Relaxed structures: Pm-3m CsAu(110) on Pm-3m BaSnO3(110)

1 cell of CsAu(110) on 1 of BaSnO3(110), with [001] along [001]; the film is strained by −2.1% and −2.1% in the plane and +1.2% along its normal. The learned potential PET-MAD placed the film on the substrate, for up to three pairs of terminations. DFT then relaxed up to 6 Å on each side of the interface, with the rest of the substrate held and the rest of the film rigid, and the same atoms of each slab alone.

The interface (8 Au, 7 Ba, 8 Cs, 21 O and 7 Sn atoms), relaxed in r2SCAN+rVV10:
51
Lattice="4.1233 0 0 0 5.8312 0 0 0 56" pbc="T T F"
O 2.063 4.471 6.602
Ba 0.001 5.684 7.61
O 0.001 2.621 7.754
Sn 2.063 2.974 7.851
O 2.062 1.304 9.049
O 2.058 4.23 9.422
O 4.123 0.017 10.681
Ba 4.121 2.889 10.732
Sn 2.061 5.826 10.685
O 2.062 1.458 12.154
O 2.062 4.373 12.154
Ba 0 0 13.612
O 0 2.916 13.612
Sn 2.062 2.916 13.612
O 2.062 1.458 15.069
O 2.062 4.373 15.069
O 0 0 16.527
Sn 2.062 0 16.527
Ba 0 2.916 16.527
O 2.062 1.458 17.985
O 2.062 4.373 17.985
Ba 0 0 19.443
O 0 2.916 19.443
Sn 2.062 2.916 19.443
O 2.062 1.458 20.901
O 2.062 4.373 20.901
O 0 0.022 22.368
Ba 0 2.906 22.359
Sn 2.062 5.83 22.355
O 2.062 4.301 23.707
O 2.062 1.391 23.923
O 0 2.791 25.236
Ba 0 5.785 25.223
Sn 2.062 2.965 25.29
O 2.062 4.519 26.508
Au 2.062 1.319 27.669
Cs 0 4.054 28.462
Cs 0.001 1.212 31.213
Au 2.062 4.135 31.467
Au 2.062 1.212 34.319
Cs 0.001 4.128 34.319
Cs 0.001 1.212 37.333
Au 2.062 4.128 37.333
Au 2.062 1.212 40.347
Cs 0.001 4.128 40.347
Cs 0.001 1.212 43.361
Au 2.062 4.128 43.361
Cs 4.118 4.127 46.313
Au 2.062 1.221 46.413
Au 2.05 4.128 49.199
Cs 4.118 1.21 49.425

The strained slab of Pm-3m CsAu(110) alone (8 Au and 8 Cs atoms), relaxed in r2SCAN+rVV10:
16
Lattice="4.1233 0 0 0 5.8312 0 0 0 34.56" pbc="T T F"
Cs 0.001 4.089 6.696
Au 2.058 1.179 6.908
Au 2.059 4.108 9.706
Cs 4.122 1.194 9.816
Au 2.063 1.188 12.758
Cs 0.001 4.104 12.758
Cs 0.001 1.188 15.772
Au 2.063 4.104 15.772
Au 2.063 1.188 18.786
Cs 0.001 4.104 18.786
Cs 0.001 1.188 21.8
Au 2.063 4.104 21.8
Cs 4.118 4.103 24.752
Au 2.062 1.198 24.852
Au 2.05 4.105 27.638
Cs 4.118 1.187 27.864
